Relaxed surfaces of NiRhAs (P4/nmm)

Miller indices refer to the conventional cell with roughly a = 3.5 Å, c = 6.2 Å. A slab's termination, or an adsorbate's site, needn't be the most stable one. Unless it was free, the lattice is the bulk crystal's, which may come from another functional.

A (111) slab (8 As, 8 Ni and 8 Rh atoms), relaxed in RPBE:
24
Lattice="5.1465 0 0 2.5732 6.7269 0 0 0 22.652" pbc="T T F"
As 2.573 6.679 7.222
Rh 2.573 0.534 7.629
Ni 3.887 4.79 7.774
Ni 6.406 4.79 7.774
Rh 5.146 2.179 8.207
As 2.573 2.879 8.205
As 5.146 5.714 9.57
Rh 2.573 6.343 9.817
Ni 3.839 3.758 10.116
Ni 6.454 3.758 10.116
Rh 2.573 1.223 10.518
As 5.146 1.848 10.719
As 2.573 4.716 11.933
Rh 5.146 5.34 12.134
Ni 1.265 2.805 12.536
Ni 3.881 2.805 12.536
Rh 5.146 0.22 12.835
As 2.573 0.85 13.083
As 5.146 3.685 14.447
Rh 2.573 4.385 14.445
Ni 1.314 1.774 14.878
Ni 3.833 1.774 14.878
Rh 5.146 6.029 15.023
As 2.573 6.611 15.43

A (111) slab with H added as an adsorbate (8 As, 1 H, 8 Ni and 8 Rh atoms), relaxed in RPBE with the first 13 atoms held:
25
Lattice="5.1465 0 0 2.5732 6.7269 0 0 0 22.652" pbc="T T F"
As 2.573 6.679 5.972
Rh 2.573 0.534 6.379
Ni 3.887 4.79 6.524
Ni 6.406 4.79 6.524
Rh 5.146 2.179 6.957
As 2.573 2.879 6.955
As 5.146 5.714 8.32
Rh 2.573 6.343 8.567
Ni 3.839 3.758 8.866
Ni 6.454 3.758 8.866
Rh 2.573 1.223 9.268
As 5.146 1.848 9.469
As 2.573 4.716 10.683
Rh 5.146 5.341 10.891
Ni 1.268 2.8 11.274
Ni 3.879 2.8 11.274
Rh 5.146 0.187 11.686
As 2.573 0.86 11.829
As 5.146 3.718 13.148
Rh 2.573 4.373 13.269
Ni 1.303 1.808 13.667
Ni 3.844 1.808 13.667
Rh 5.146 6.048 13.748
As 2.573 6.623 14.249
H 2.573 2.729 14.314

A (111) slab with H added as an adsorbate (8 As, 1 H, 8 Ni and 8 Rh atoms), relaxed in RPBE with the first 13 atoms held:
25
Lattice="5.1465 0 0 2.5732 6.7269 0 0 0 22.652" pbc="T T F"
As 2.573 6.679 5.972
Rh 2.573 0.534 6.379
Ni 3.887 4.79 6.524
Ni 6.406 4.79 6.524
Rh 5.146 2.179 6.957
As 2.573 2.879 6.955
As 5.146 5.714 8.32
Rh 2.573 6.343 8.567
Ni 3.839 3.758 8.866
Ni 6.454 3.758 8.866
Rh 2.573 1.223 9.268
As 5.146 1.848 9.469
As 2.573 4.716 10.683
Rh 5.146 5.32 10.959
Ni 1.27 2.791 11.279
Ni 3.876 2.791 11.279
Rh 5.146 0.209 11.61
As 2.573 0.85 11.836
As 5.146 3.679 13.208
Rh 2.573 4.361 13.198
Ni 1.311 1.764 13.641
Ni 3.835 1.764 13.641
Rh 5.146 6.018 13.909
As 2.573 6.594 14.142
H 5.146 6.332 15.454

A (111) slab with CH3 added as an adsorbate (8 As, 1 C, 3 H, 8 Ni and 8 Rh atoms), relaxed in RPBE with the first 13 atoms held:
28
Lattice="5.1465 0 0 2.5732 6.7269 0 0 0 22.652" pbc="T T F"
As 2.573 6.679 5.972
Rh 2.573 0.534 6.379
Ni 3.887 4.79 6.524
Ni 6.406 4.79 6.524
Rh 5.146 2.179 6.957
As 2.573 2.879 6.955
As 5.146 5.714 8.32
Rh 2.573 6.343 8.567
Ni 3.839 3.758 8.866
Ni 6.454 3.758 8.866
Rh 2.573 1.223 9.268
As 5.146 1.848 9.469
As 2.573 4.716 10.683
Rh 5.15 5.333 10.875
Ni 1.262 2.769 11.293
Ni 3.88 2.767 11.299
Rh 5.149 0.22 11.705
As 2.569 0.845 11.827
Rh 2.566 4.361 13.145
As 5.149 3.642 13.158
Rh 5.135 5.974 13.723
Ni 1.344 1.745 13.771
Ni 3.797 1.761 13.758
As 2.559 6.529 14.204
C 2.482 2.039 15.468
H 3.579 2.217 15.634
H 2.004 2.965 15.809
H 2.222 1.204 16.128

A (111) slab with CH3 added as an adsorbate (8 As, 1 C, 3 H, 8 Ni and 8 Rh atoms), relaxed in RPBE with the first 13 atoms held:
28
Lattice="5.1465 0 0 2.5732 6.7269 0 0 0 22.652" pbc="T T F"
As 2.573 6.679 5.972
Rh 2.573 0.534 6.379
Ni 3.887 4.79 6.524
Ni 6.406 4.79 6.524
Rh 5.146 2.179 6.957
As 2.573 2.879 6.955
As 5.146 5.714 8.32
Rh 2.573 6.343 8.567
Ni 3.839 3.758 8.866
Ni 6.454 3.758 8.866
Rh 2.573 1.223 9.268
As 5.146 1.848 9.469
As 2.573 4.716 10.683
Rh 5.147 5.336 10.876
Ni 1.264 2.771 11.291
Ni 3.882 2.77 11.29
Rh 5.146 0.213 11.719
As 2.573 0.847 11.829
As 5.147 3.648 13.155
Rh 2.574 4.356 13.158
Rh 5.15 5.98 13.72
Ni 1.344 1.763 13.754
Ni 3.8 1.767 13.756
As 2.572 6.535 14.212
C 2.577 2.305 15.404
H 2.584 3.38 15.62
H 3.439 1.835 15.911
H 1.693 1.853 15.891

A (111) slab with CH3 added as an adsorbate (8 As, 1 C, 3 H, 8 Ni and 8 Rh atoms), relaxed in RPBE with the first 13 atoms held:
28
Lattice="5.1465 0 0 2.5732 6.7269 0 0 0 22.652" pbc="T T F"
As 2.573 6.679 5.972
Rh 2.573 0.534 6.379
Ni 3.887 4.79 6.524
Ni 6.406 4.79 6.524
Rh 5.146 2.179 6.957
As 2.573 2.879 6.955
As 5.146 5.714 8.32
Rh 2.573 6.343 8.567
Ni 3.839 3.758 8.866
Ni 6.454 3.758 8.866
Rh 2.573 1.223 9.268
As 5.146 1.848 9.469
As 2.573 4.716 10.683
Rh 5.147 5.316 11.008
Ni 1.271 2.796 11.278
Ni 3.877 2.797 11.279
Rh 5.148 0.221 11.588
As 2.577 0.853 11.838
As 5.151 3.709 13.202
Rh 2.575 4.374 13.185
Ni 1.324 1.786 13.622
Ni 3.834 1.786 13.624
Rh 5.148 5.97 14.063
As 2.578 6.624 14.097
C 5.151 5.799 16.166
H 6.045 5.238 16.465
H 4.248 5.257 16.47
H 2.589 0.074 16.609
